Relaxed structures: R-3m CdCl2(0001) on P-6m2 InSe(0001)

1 cell of CdCl2(0001) on 1 of InSe(0001), with [11-20] along [11-20]; the film is strained by +4.8% and +4.8% in the plane and −5.1% along its normal. The learned potential PET-MAD placed the film on the substrate, for up to three pairs of terminations. DFT then relaxed up to 6 Å on each side of the interface, with the rest of the substrate held and the rest of the film rigid, and the same atoms of each slab alone.

The strained slab of R-3m CdCl2(0001) alone (4 Cd and 8 Cl atoms), relaxed in r2SCAN+rVV10:
12
Lattice="4.026 0 0 -2.013 3.4866 0 0 0 33.6" pbc="T T F"
Cl -2.001 3.467 7.138
Cd 2.027 1.143 8.486
Cl 0.014 2.303 9.826
Cl 2.03 1.141 12.706
Cd 0.017 2.303 14.05
Cl -1.996 3.465 15.393
Cl 0.017 2.303 18.204
Cd -1.996 3.465 19.548
Cl 2.029 1.14 20.891
Cl -1.998 3.466 23.774
Cd 2.028 1.142 25.113
Cl 0.013 2.302 26.462
